Relaxed crystal structures

Hf3Si5 (P-6m2), relaxed in r2SCAN:
{"group": "P-6m2", "cell": {"a": 3.584, "c": 13.004}, "sites": [["Hf", "1a", 0, 0, 0], ["Hf", "2h", "1/3", "2/3", 0.3614], ["Si", "1b", 0, 0, 0.5], ["Si", "2g", 0, 0, 0.2215], ["Si", "2h", "1/3", "2/3", 0.1387]]}

Hf3Si5 (Cmcm), relaxed in r2SCAN:
{"group": "Cmcm", "cell": {"a": 3.675, "b": 39.072, "c": 3.651}, "sites": [["Hf", "4c", 0, 0.0394, 0.25], ["Hf", "4c", 0, 0.3528, 0.25], ["Hf", "4c", 0, 0.7235, 0.25], ["Si", "4c", 0, 0.4801, 0.25], ["Si", "4c", 0, 0.5934, 0.25], ["Si", "4c", 0, 0.9066, 0.25], ["Si", "4c", 0, 0.1674, 0.25], ["Si", "4c", 0, 0.793, 0.25]]}

Hf3Si5 (Fdd2), relaxed in r2SCAN:
{"group": "Fdd2", "cell": {"a": 5.238, "b": 15.964, "c": 12.474}, "sites": [["Hf", "8a", 0, 0, 0], ["Hf", "16b", 0.7785, 0.0844, 0.2546], ["Si", "8a", 0, 0, 0.4416], ["Si", "16b", 0.8265, 0.0602, 0.6502], ["Si", "16b", 0.7728, 0.0867, 0.8356]]}

Hf3Si5 (Cmcm), relaxed in r2SCAN:
{"group": "Cmcm", "cell": {"a": 8.376, "b": 6.545, "c": 9.353}, "sites": [["Hf", "4c", 0, 0.6322, 0.25], ["Hf", "8e", 0.198, 0, 0], ["Si", "4c", 0, 0.0314, 0.25], ["Si", "8f", 0, 0.3315, 0.4547], ["Si", "8g", 0.2043, 0.2841, 0.25]]}

Hf3Si5 (I41/amd), relaxed in r2SCAN:
{"group": "I4_1/amd", "origin": 1, "cell": {"a": 3.661, "c": 78.15}, "sites": [["Hf", "8e", 0, 0, 0.1053], ["Hf", "8e", 0, 0, 0.5515], ["Hf", "8e", 0, 0, 0.7632], ["Si", "8e", 0, 0, 0.6151], ["Si", "8e", 0, 0, 0.8283], ["Si", "8e", 0, 0, 0.3284], ["Si", "8e", 0, 0, 0.0413], ["Si", "8e", 0, 0, 0.2716]]}

Hf3Si5 (Cmcm), relaxed in r2SCAN:
{"group": "Cmcm", "cell": {"a": 3.65, "b": 195.816, "c": 3.654}, "sites": [["Hf", "4c", 0, 0.0079, 0.25], ["Hf", "4c", 0, 0.5452, 0.25], ["Hf", "4c", 0, 0.4706, 0.25], ["Hf", "4c", 0, 0.0827, 0.25], ["Hf", "4c", 0, 0.9331, 0.25], ["Hf", "4c", 0, 0.6201, 0.25], ["Hf", "4c", 0, 0.3958, 0.25], ["Hf", "4c", 0, 0.1575, 0.25], ["Hf", "4c", 0, 0.8582, 0.25], ["Hf", "4c", 0, 0.6944, 0.25], ["Hf", "4c", 0, 0.3209, 0.25], ["Hf", "4c", 0, 0.2196, 0.25], ["Hf", "4c", 0, 0.7951, 0.25], ["Hf", "4c", 0, 0.7448, 0.25], ["Hf", "4c", 0, 0.27, 0.25], ["Si", "4c", 0, 0.4961, 0.25], ["Si", "4c", 0, 0.0333, 0.25], ["Si", "4c", 0, 0.959, 0.25], ["Si", "4c", 0, 0.5711, 0.25], ["Si", "4c", 0, 0.4212, 0.25], ["Si", "4c", 0, 0.1082, 0.25], ["Si", "4c", 0, 0.8841, 0.25], ["Si", "4c", 0, 0.646, 0.25], ["Si", "4c", 0, 0.3464, 0.25], ["Si", "4c", 0, 0.1832, 0.25], ["Si", "4c", 0, 0.809, 0.25], ["Si", "4c", 0, 0.7083, 0.25], ["Si", "4c", 0, 0.2838, 0.25], ["Si", "4c", 0, 0.2335, 0.25], ["Si", "4c", 0, 0.7586, 0.25], ["Si", "4c", 0, 0.5186, 0.25], ["Si", "4c", 0, 0.9814, 0.25], ["Si", "4c", 0, 0.5591, 0.25], ["Si", "4c", 0, 0.9469, 0.25], ["Si", "4c", 0, 0.5935, 0.25], ["Si", "4c", 0, 0.9065, 0.25], ["Si", "4c", 0, 0.6339, 0.25], ["Si", "4c", 0, 0.8721, 0.25], ["Si", "4c", 0, 0.6683, 0.25], ["Si", "4c", 0, 0.8316, 0.25]]}

Hf3Si5 (Cmcm), no spin, relaxed in r2SCAN:
{"group": "Cmcm", "cell": {"a": 3.672, "b": 194.633, "c": 3.661}, "sites": [["Hf", "4c", 0, 0.0079, 0.25], ["Hf", "4c", 0, 0.5452, 0.25], ["Hf", "4c", 0, 0.4706, 0.25], ["Hf", "4c", 0, 0.0825, 0.25], ["Hf", "4c", 0, 0.9332, 0.25], ["Hf", "4c", 0, 0.6198, 0.25], ["Hf", "4c", 0, 0.3959, 0.25], ["Hf", "4c", 0, 0.1571, 0.25], ["Hf", "4c", 0, 0.8586, 0.25], ["Hf", "4c", 0, 0.6941, 0.25], ["Hf", "4c", 0, 0.3212, 0.25], ["Hf", "4c", 0, 0.2195, 0.25], ["Hf", "4c", 0, 0.7953, 0.25], ["Hf", "4c", 0, 0.7448, 0.25], ["Hf", "4c", 0, 0.2701, 0.25], ["Si", "4c", 0, 0.496, 0.25], ["Si", "4c", 0, 0.0333, 0.25], ["Si", "4c", 0, 0.9587, 0.25], ["Si", "4c", 0, 0.5707, 0.25], ["Si", "4c", 0, 0.4214, 0.25], ["Si", "4c", 0, 0.108, 0.25], ["Si", "4c", 0, 0.8841, 0.25], ["Si", "4c", 0, 0.6453, 0.25], ["Si", "4c", 0, 0.3467, 0.25], ["Si", "4c", 0, 0.1829, 0.25], ["Si", "4c", 0, 0.8092, 0.25], ["Si", "4c", 0, 0.7081, 0.25], ["Si", "4c", 0, 0.2839, 0.25], ["Si", "4c", 0, 0.2334, 0.25], ["Si", "4c", 0, 0.7587, 0.25], ["Si", "4c", 0, 0.5186, 0.25], ["Si", "4c", 0, 0.9813, 0.25], ["Si", "4c", 0, 0.056, 0.25], ["Si", "4c", 0, 0.444, 0.25], ["Si", "4c", 0, 0.5933, 0.25], ["Si", "4c", 0, 0.9067, 0.25], ["Si", "4c", 0, 0.1306, 0.25], ["Si", "4c", 0, 0.3694, 0.25], ["Si", "4c", 0, 0.668, 0.25], ["Si", "4c", 0, 0.832, 0.25]]}

Hf3Si5 (Cmcm), relaxed in r2SCAN:
{"group": "Cmcm", "cell": {"a": 3.756, "b": 10, "c": 14.207}, "sites": [["Hf", "8f", 0, 0.4872, 0.1218], ["Hf", "4c", 0, 0.203, 0.25], ["Si", "8f", 0, 0.7624, 0.1161], ["Si", "8f", 0, 0.1128, 0.021], ["Si", "4c", 0, 0.9257, 0.25]]}

Sc3Si5 (Cmcm), no spin, relaxed in r2SCAN:
{"group": "Cmcm", "cell": {"a": 3.82, "b": 39.098, "c": 3.668}, "sites": [["Sc", "4c", 0, 0.0384, 0.25], ["Sc", "4c", 0, 0.3519, 0.25], ["Sc", "4c", 0, 0.722, 0.25], ["Si", "4c", 0, 0.4809, 0.25], ["Si", "4c", 0, 0.5924, 0.25], ["Si", "4c", 0, 0.9064, 0.25], ["Si", "4c", 0, 0.1666, 0.25], ["Si", "4c", 0, 0.7938, 0.25]]}

Sc3Si5 (Fdd2), no spin, relaxed in r2SCAN:
{"group": "Fdd2", "cell": {"a": 5.33, "b": 15.997, "c": 12.755}, "sites": [["Sc", "8a", 0, 0, 0], ["Sc", "16b", 0.7637, 0.0809, 0.2557], ["Si", "8a", 0, 0, 0.4481], ["Si", "16b", 0.805, 0.067, 0.6536], ["Si", "16b", 0.7501, 0.0855, 0.8371]]}

Hf3Si5 (P-62m), relaxed in r2SCAN:
{"group": "P-62m", "cell": {"a": 6.327, "c": 3.73}, "sites": [["Hf", "3g", 0.6444, 0, 0.5], ["Si", "3f", 0.2524, 0, 0], ["Si", "2c", "1/3", "2/3", 0]]}

Hf3Si5 (Cmcm), relaxed in r2SCAN:
{"group": "Cmcm", "cell": {"a": 3.662, "b": 116.946, "c": 3.667}, "sites": [["Hf", "4c", 0, 0.0131, 0.25], ["Hf", "4c", 0, 0.1733, 0.25], ["Hf", "4c", 0, 0.2414, 0.25], ["Hf", "4c", 0, 0.3627, 0.25], ["Hf", "4c", 0, 0.451, 0.25], ["Hf", "4c", 0, 0.6111, 0.25], ["Hf", "4c", 0, 0.699, 0.25], ["Hf", "4c", 0, 0.7835, 0.25], ["Hf", "4c", 0, 0.9248, 0.25], ["Si", "4c", 0, 0.0555, 0.25], ["Si", "4c", 0, 0.0931, 0.25], ["Si", "4c", 0, 0.1309, 0.25], ["Si", "4c", 0, 0.2645, 0.25], ["Si", "4c", 0, 0.3198, 0.25], ["Si", "4c", 0, 0.4068, 0.25], ["Si", "4c", 0, 0.4934, 0.25], ["Si", "4c", 0, 0.5311, 0.25], ["Si", "4c", 0, 0.5687, 0.25], ["Si", "4c", 0, 0.6554, 0.25], ["Si", "4c", 0, 0.7223, 0.25], ["Si", "4c", 0, 0.8066, 0.25], ["Si", "4c", 0, 0.8447, 0.25], ["Si", "4c", 0, 0.8824, 0.25], ["Si", "4c", 0, 0.969, 0.25]]}
